Relaxed structures: AlW on amorphous HfSiO4

The learned potential PET-MAD made the oxide and the electrode by melting and quenching. DFT then relaxed the atoms toward forces of 0.1 eV/Å.

A periodic stack of oxide and electrode (Al38Hf19O76Si19W37), relaxed in r2SCAN:
189
Lattice="10.5 0 0 0 10.5 0 0 0 26.6829" pbc="T T T"
O 7.077 5.687 0.266
Si 6.248 7.096 0.271
O 3.102 8.68 0.315
Si 2.695 10.246 0.31
O 5.074 4.114 0.416
Si 6.702 4.115 0.443
Si 3.483 4.443 0.418
O 3.015 5.987 0.73
O 7.25 8.254 0.763
O 10.352 6.37 0.906
Si 10.133 0.109 1.002
O 6.519 0.525 0.982
O 1.318 0.065 1.23
O 3.709 0.667 1.218
Si 3.493 7.438 1.336
O 5.091 7.191 1.426
O 9.968 1.508 1.826
O 7.446 3.539 1.756
O 2.981 3.618 1.778
O 9.403 9.46 1.83
Si 5.176 0.706 1.93
Hf 7.479 9.456 2.285
O 0.33 3.57 2.482
Hf 0.157 5.584 2.648
Hf 1.41 1.781 2.701
O 2.805 7.853 2.723
O 5.374 9.849 2.825
O 5.233 1.996 2.862
Hf 8.828 2.878 2.936
Si 3.109 4.174 3.322
O 8.03 0.836 3.416
O 2.097 5.411 3.47
O 8.967 4.946 3.615
O 4.569 4.413 3.98
O 0.216 7.119 3.96
O 7.07 8.451 4.05
O 1.007 0.638 4.149
O 2.685 2.791 4.084
O 4.689 7.187 4.52
Hf 2.543 7.237 4.649
O 7.464 2.892 4.748
O 3.7 0.497 4.761
Hf 4.712 2.239 4.757
Hf 5.056 9.312 4.821
Si 7.631 1.247 4.939
O 10.008 3.017 4.883
O 6.167 0.665 5.288
Si 10.248 7.439 5.497
Si 7.354 7.718 5.492
Hf 8.713 4.603 5.609
O 7.17 6.08 5.553
O 3.34 8.822 5.699
Hf 4.916 5.573 5.751
O 8.859 8.196 5.811
O 1.007 8.41 5.809
Hf 2.007 10.343 5.79
O 8.867 0.923 5.955
O 3.032 5.837 5.991
O 10.041 5.952 6.138
Si 9.972 2.109 6.233
O 5.174 3.544 6.291
O 6.193 8.4 6.439
O 0.93 1.617 6.728
O 9.243 3.228 7.216
Al 5.211 2.974 8.001
Al 5.466 7.931 8.246
Al 1.911 2.045 8.268
Al 4.071 0.509 8.354
Al 6.841 0.911 8.611
Al 1.843 9.58 8.68
Al 1.6 5.137 8.837
Al 8.875 9.445 8.967
Al 9.025 2.9 9.112
Al 6.128 5.4 9.326
Al 0.277 7.455 9.362
Al 3.749 6.561 9.777
Al 10.435 0.717 9.983
W 3.625 3.568 10.004
Al 6.62 9.293 10.08
W 6.671 3.008 10.195
W 4.068 9.198 10.371
W 0.942 3.149 10.512
Al 9.828 5.195 10.464
W 2.446 0.901 10.563
W 8.546 7.619 10.983
W 8.002 0.675 11.108
W 5.103 0.965 11.209
Al 1.48 8.959 11.25
Al 5.951 7.253 11.443
Al 2.256 5.398 11.489
W 7.502 5.16 11.776
W 9.036 2.935 11.948
W 4.882 4.971 12.105
W 3.067 2.837 12.413
W 0.111 6.877 12.382
W 3.599 7.6 12.473
W 0.491 1.181 12.62
Al 6.326 2.735 12.803
Al 9.43 9.368 12.783
W 6.236 9.546 12.786
W 0.604 4.228 13.045
W 3.011 10.324 13.01
Al 8.19 7.165 13.702
Al 8.229 0.908 13.763
W 1.362 8.411 13.977
W 4.849 1.006 14.244
W 2.645 5.779 14.216
W 7.683 4.561 14.319
W 5.69 6.557 14.418
W 4.61 3.966 14.602
W 2.157 2.313 14.697
W 9.81 2.826 14.811
W 4.211 8.523 14.916
W 0.33 0.088 14.986
W 10.288 5.84 14.973
W 7.109 9.413 15.249
W 6.71 2.291 15.452
Al 9.667 8.35 15.916
Al 2.818 10.489 15.943
W 1.759 4.336 16.32
W 1.777 7.473 16.297
W 7.888 6.512 16.43
Al 8.663 0.892 16.489
Al 6.184 4.492 16.644
Al 4.032 2.484 16.713
W 4.236 6.196 16.703
W 5.442 0.176 16.798
W 8.842 3.87 16.848
Al 0.723 1.949 16.987
Al 5.98 8.131 17.21
Al 10.369 6.101 17.593
Al 3.608 8.741 17.729
Al 0.849 9.517 17.798
Al 6.813 2.247 18.105
Al 2.381 5.768 18.496
Al 6.212 5.93 18.641
Al 8.576 7.981 18.563
Al 7.303 10.169 18.568
Al 9.787 0.765 18.884
Hf 0.508 3.494 19.322
O 9.32 4.496 19.894
O 9.094 7.225 20.25
O 9.937 1.766 20.35
O 6.875 5.635 20.445
O 1.943 2.84 20.469
Si 8.53 5.63 20.637
O 7.713 1.028 21.444
O 3.78 4.332 21.467
O 6.02 3.021 21.731
Si 9.19 1.656 21.8
Si 2.608 3.306 21.864
Si 9.634 7.448 21.859
Hf 5.535 4.925 22.009
O 0.703 7.575 22.074
O 9.006 5.939 22.188
Si 6.445 1.587 22.295
O 5.292 0.484 22.465
O 9.062 3.13 22.469
O 8.809 8.603 22.599
O 1.501 4.168 22.698
O 9.899 0.661 22.837
O 3.068 2.118 22.903
O 4.438 6.258 23.193
O 6.395 7.989 23.226
O 1.884 10.022 23.203
O 6.758 4.906 23.59
Hf 1.856 8.02 23.645
Hf 3.715 0.404 23.684
O 7.116 1.946 23.798
Si 7.796 8.478 23.882
O 3.871 8.644 23.939
Si 5.055 7.5 23.989
Hf 8.193 3.805 24.109
Hf 0.418 0.372 24.468
Hf 1.158 4.116 24.58
O 1.377 6.297 24.719
O 7.544 9.857 24.666
O 0.431 2.314 24.831
O 8.427 7.395 24.899
O 0.469 8.646 24.947
O 9.739 4.865 25.013
O 4.984 0.753 25.241
O 2.377 0.321 25.546
Hf 6.824 0.94 25.541
O 5.466 7.281 25.555
Hf 10.146 6.811 25.665
O 2.72 3.914 25.824
O 7.29 3.124 25.957
O 9.69 0.261 26.175

A periodic stack of oxide and electrode (Al38Hf19O76Si19W37), relaxed in r2SCAN:
189
Lattice="10.5 0 0 0 10.5 0 0 0 26.4714" pbc="T T T"
Si 1.801 7.35 0.012
O 8.885 8.456 0.296
O 4.202 0.045 0.459
O 9.262 0.79 0.514
Hf 5.94 3.441 0.566
O 6.417 1.42 0.704
O 1.876 8.763 0.877
O 4.267 4.829 1.032
O 6.41 9.327 1.007
Hf 2.297 0.475 1.285
Si 5.648 7.886 1.337
Si 5.577 0.218 1.368
O 9.102 6.277 1.474
O 2.065 6.4 1.488
O 0.339 4.001 1.572
Hf 2.279 4.137 1.745
O 2.856 2.229 1.772
Si 9.396 0.861 2.117
O 6.725 7.146 2.243
O 4.328 8.21 2.158
O 0.513 0.579 2.445
O 6.622 4.087 2.43
Hf 9.095 4.24 2.377
Hf 8.375 8.141 2.424
O 8.931 2.29 2.681
O 8.619 10.091 2.746
Hf 2.465 7.882 2.791
O 5.339 0.374 2.93
O 2.749 10.015 3.111
O 0.706 8.476 3.681
O 2.348 4.144 3.755
O 4.891 5.727 3.807
Si 5.964 4.471 3.906
O 9.72 4.9 4.098
O 8.794 7.764 4.303
Hf 1.224 0.104 4.436
Hf 4.575 9.814 4.404
O 5.25 3.213 4.614
O 3.399 7.701 4.619
O 5.809 8.283 4.596
O 1.094 1.996 4.73
Si 4.876 6.976 4.84
O 7.115 5.061 4.862
Si 10.213 8.094 4.941
Si 1.89 3.368 5.102
Si 10.182 5.262 5.606
O 2.874 10.346 5.592
O 0.272 6.798 5.696
O 10.409 9.548 5.744
O 5.503 0.367 5.865
O 0.922 4.314 6.001
O 2.994 2.889 6.234
Hf 5.093 2.321 6.42
O 5.189 6.442 6.367
O 9.039 5.129 6.754
Hf 6.95 5.117 6.867
O 6.914 3.09 7.002
Al 3.12 10.409 7.38
Al 10.183 9.927 7.599
Al 5.864 10.066 7.557
Al 7.851 8.309 7.772
Al 5.078 7.288 7.985
Al 2.431 2.507 8.085
Al 1.852 8.055 8.523
Al 4.56 4.141 8.728
Al 7.026 2.633 8.839
W 8.92 5.922 8.761
Al 0.51 3.928 9.135
W 4.465 1.3 9.261
W 1.533 0.192 9.39
W 9.787 1.589 9.394
W 4.152 9.212 9.549
Al 7.673 10.382 9.519
W 9.771 8.415 9.681
W 0.833 6.277 10.223
W 3.719 6.582 10.177
W 6.581 7.975 10.16
W 6.323 5.228 10.354
W 8.752 4.025 10.539
W 2.83 4.148 10.7
W 1.893 8.667 11.088
Al 5.333 2.829 11.159
Al 8.583 6.53 11.264
W 0.649 2.276 11.393
Al 10.346 10.304 11.467
Al 8.133 1.46 11.602
W 5.637 0.16 11.711
W 2.879 0.793 11.701
W 4.261 8.454 12.142
W 7.856 9.192 12.075
W 0.245 4.815 12.21
Al 2.363 6.37 12.614
Al 6.411 6.84 12.617
W 10.355 7.778 12.585
W 4.569 4.933 12.865
Al 7.012 3.974 12.985
Al 2.336 3.389 13.195
Al 9.513 2.633 13.458
W 4.688 2.317 13.697
W 1.754 8.928 13.794
W 8.958 5.613 13.906
Al 9.507 10.306 13.934
Al 1.378 1.095 14.132
Al 6.16 9.151 14.11
Al 3.899 10.361 14.073
W 7.153 1.435 14.153
W 3.987 7.439 14.546
Al 8.502 7.99 14.718
W 0.821 6.768 15.002
W 6.487 5.988 15.068
Al 0.517 3.966 15.163
W 3.236 4.955 15.206
W 8.273 3.769 15.471
W 5.534 3.601 15.693
W 9.771 1.415 16.017
W 7.703 10.241 16.023
W 5.096 1.011 16.145
W 2.734 2.302 16.343
Al 10.362 9.161 16.359
W 2.468 10.209 16.389
W 4.889 8.943 16.485
Al 9.305 6.061 16.625
Al 2.506 7.559 16.853
Al 4.855 6.366 17.134
Al 7.329 2.037 17.19
Al 7.25 7.774 17.182
Al 1.478 5.104 17.39
Al 9.761 3.576 17.717
Al 7.092 4.868 17.675
Al 4.031 4.064 17.916
Al 0.829 1.189 18.043
Al 3.761 9.564 18.666
Si 3.165 1.794 18.794
O 3.99 3.141 19.529
O 3.963 0.566 19.708
O 1.62 1.675 19.677
O 3.111 8.794 20.171
O 1.507 6.623 20.814
O 6.882 2.658 20.945
Si 2.864 7.446 21.013
O 4.21 6.551 21.053
Hf 5.005 2.874 21.33
O 1.276 4.128 21.616
Hf 1.185 2.162 21.668
Hf 3.561 10.233 21.797
O 3.433 1.785 21.964
O 9.794 2.078 21.952
Si 0.924 5.635 22.009
O 5.393 9.556 22.175
O 1.496 0.097 22.288
O 7.773 0.101 22.301
O 6.482 5.684 22.259
O 9.872 5.951 22.293
Si 4.922 5.917 22.378
Hf 7.908 2.043 22.503
O 4.287 4.401 22.463
O 2.75 8.21 22.496
Si 6.851 9.437 22.911
O 7.594 8.015 22.989
O 5.639 2.144 23.33
Hf 8.169 6.106 23.252
O 1.812 6.002 23.355
O 8.19 3.947 23.737
O 4.391 6.776 23.665
O 1.738 2.355 23.823
Si 2.796 7.185 23.887
O 3.529 10.344 23.991
Hf 3.798 3.199 24.198
Hf 1.456 10.238 24.219
O 6.65 9.905 24.527
O 10.04 9.885 24.502
O 8.142 1.649 24.698
Hf 5.017 0.771 24.907
O 2.012 8.301 24.866
Si 8.589 3.171 25.118
O 5.222 4.7 25.23
O 8.45 6.315 25.214
Si 1.182 2.655 25.344
O 10.185 3.186 25.361
O 3.004 6.423 25.649
Hf 8.495 10.216 25.57
O 1.419 1.079 25.927
O 4.565 2.441 25.907
O 2.256 3.693 25.913
O 0.362 6.789 26.035
Si 4.455 5.768 26.162
Si 9.309 6.892 26.426
O 5.361 7.077 26.448
O 7.85 3.726 26.46

A periodic stack of oxide and electrode (Al38Hf19O76Si19W37), relaxed in r2SCAN:
189
Lattice="10.5 0 0 0 10.5 0 0 0 27.5353" pbc="T T T"
O 8.861 3.757 0.044
Si 8.555 9.132 0.295
O 1.568 3.345 0.449
O 8.218 0.234 0.535
O 5.189 7.965 0.536
Hf 7.122 4.446 0.677
O 0.917 0.553 0.88
O 3.94 1.973 1.108
Hf 10.257 4.573 1.088
O 2.263 8.097 1.161
O 6.771 2.454 1.619
Si 7.286 0.894 1.665
O 8.407 8.281 1.653
Hf 4.415 9.286 1.753
O 5.917 0.079 1.949
Hf 1.818 1.931 1.897
O 5.324 4.706 1.891
O 8.445 5.356 1.936
O 0.305 6.41 2.306
O 0.014 2.934 2.387
Si 1.644 7.355 2.49
O 2.936 10.425 2.71
Hf 4.888 2.836 2.792
O 8.298 0.802 3.022
O 2.883 6.527 3.137
Hf 8.789 6.994 3.106
O 2.91 3.191 3.224
O 5.025 8.274 3.343
O 1.043 8.66 3.356
Hf 4.87 6.107 3.46
O 6.883 6.662 3.772
Si 1.894 9.975 3.892
O 1.159 0.995 3.989
Hf 9.777 2.34 4.149
O 8.189 3.47 4.34
O 5.547 4.231 4.299
O 8.354 8.785 4.256
Si 8.133 10.368 4.371
O 4.533 1.768 4.473
O 6.596 10.373 4.857
O 0.655 3.383 5.042
O 9.436 6.165 5.003
Hf 6.266 8.263 5.029
Hf 2.673 2.505 5.211
Si 6.855 3.838 5.218
O 2.543 9.55 5.275
O 9.092 0.72 5.371
O 4.703 6.839 5.401
O 6.53 2.564 6.095
O 7.142 5.116 6.144
Hf 0.742 5.138 6.164
Si 8.407 6.089 6.288
O 1.571 6.875 6.262
Hf 5.509 0.919 6.37
O 2.687 4.143 6.366
Hf 3.227 7.984 6.371
O 5.035 9.244 6.375
O 7.694 7.543 6.606
O 3.529 1.436 6.732
Al 8.921 0.686 7.323
O 9.424 5.354 7.329
Al 7.926 8.649 8.104
Al 5.163 9.149 8.246
Al 2.586 4.293 8.258
Al 3.024 1.391 8.446
Al 0.118 9.43 8.366
Al 0.402 2.041 8.502
W 1.557 6.839 8.665
Al 10.344 4.61 8.759
W 6.871 0.402 9.01
Al 4.231 6.813 8.962
Al 2.667 9.28 8.977
Al 5.46 2.534 9.187
Al 9.481 0.552 10.268
Al 7.923 2.759 10.257
W 4.51 0.138 10.432
W 3.246 2.963 10.502
W 6.242 8.013 10.456
W 8.851 8.361 10.499
W 1.645 0.767 10.651
W 2.592 5.583 10.662
Al 5.343 5.097 10.787
W 0.901 8.508 10.764
Al 10.497 6.001 10.871
W 10.382 3.195 10.992
Al 7.786 6.053 11.431
Al 3.769 7.916 11.405
Al 7.326 10.436 11.476
W 5.85 2.091 11.82
Al 3.442 1.449 12.647
W 8.808 2.095 12.774
Al 1.743 3.911 12.761
W 2.12 9.554 12.771
W 9.76 10.037 12.812
Al 4.247 3.984 12.899
W 1.816 6.675 12.889
W 7.26 8.268 12.933
W 5.063 9.766 12.858
W 9.782 7.449 12.985
W 6.939 4.178 13.066
W 9.641 4.785 13.117
W 5.313 6.484 13.315
Al 1.051 1.348 13.699
Al 7.373 0.161 14.011
W 5.479 1.8 14.439
Al 3.409 7.972 14.548
W 3.193 0.095 14.934
Al 7.549 6.228 14.903
W 2.877 5.352 14.989
W 0.238 3.495 15.066
Al 0.365 6.464 15.114
W 9.445 1.05 15.225
W 3.118 2.701 15.219
Al 5.415 4.468 15.208
W 0.916 9.3 15.221
W 8.745 8.703 15.259
W 5.832 9.019 15.369
W 7.88 3.35 15.477
W 4.971 6.809 16.377
Al 1.308 1.214 16.549
W 7.284 0.408 16.769
W 9.423 5.071 16.775
Al 4.62 0.537 17.023
Al 3.111 8.891 17.037
W 2.169 6.432 17.058
Al 5.891 2.691 17.176
W 7.64 7.594 17.303
Al 1.413 3.972 17.401
Al 6.809 5.119 17.4
Al 10.311 7.65 17.413
W 9.655 10.271 17.381
Al 4.015 4.539 17.544
Al 9.433 2.474 17.584
Al 5.457 8.838 18.09
Al 7.744 9.581 19.043
O 0.148 5.025 20.534
O 7.347 9.857 20.846
O 2.67 3.629 20.984
O 8.132 4.344 20.961
O 8.489 6.975 20.969
Si 9.22 5.523 21.183
O 5.102 0.948 21.473
Si 1.423 4.573 21.472
Si 6.655 0.57 21.74
O 7.557 1.904 21.713
O 5.661 3.779 21.684
Hf 4.134 2.667 22.016
Si 7.234 3.481 21.969
O 1.989 5.978 22.072
Hf 7.573 8.223 22.2
O 0.8 3.705 22.726
O 9.535 5.561 22.762
O 5.887 7.467 22.842
O 1.83 8.527 22.832
O 6.901 10.264 23.191
O 2.174 1.578 23.279
Si 1.968 6.99 23.317
O 7.562 3.804 23.536
O 3.291 3.774 23.677
O 8.85 7.927 23.652
Si 1.776 3.081 23.826
Hf 2.295 10.139 23.843
O 5.235 2.126 23.917
Si 9.569 6.51 24.041
O 3.458 6.841 24.02
Si 5.069 6.926 24.132
O 0.685 6.685 24.339
O 4.161 9.925 24.254
O 5.703 5.398 24.408
Hf 5.701 0.415 24.721
Si 7.233 4.729 24.82
O 8.492 5.735 25.06
O 1.238 3.359 25.311
Hf 4.551 3.632 25.31
O 5.481 7.754 25.45
O 1.497 9.901 25.507
O 6.564 3.791 26.015
O 3.608 2.02 26.051
O 3.271 4.703 26.346
Si 1.738 4.249 26.62
O 5.711 0.814 26.69
O 7.426 8.659 26.753
Si 6.215 7.583 26.908
O 0.691 5.4 27.035
O 6.75 6.101 27.184
Si 4.203 1.124 27.253
O 10.023 8.892 27.25
Hf 1.38 9.483 27.433
O 3.487 10.201 27.531
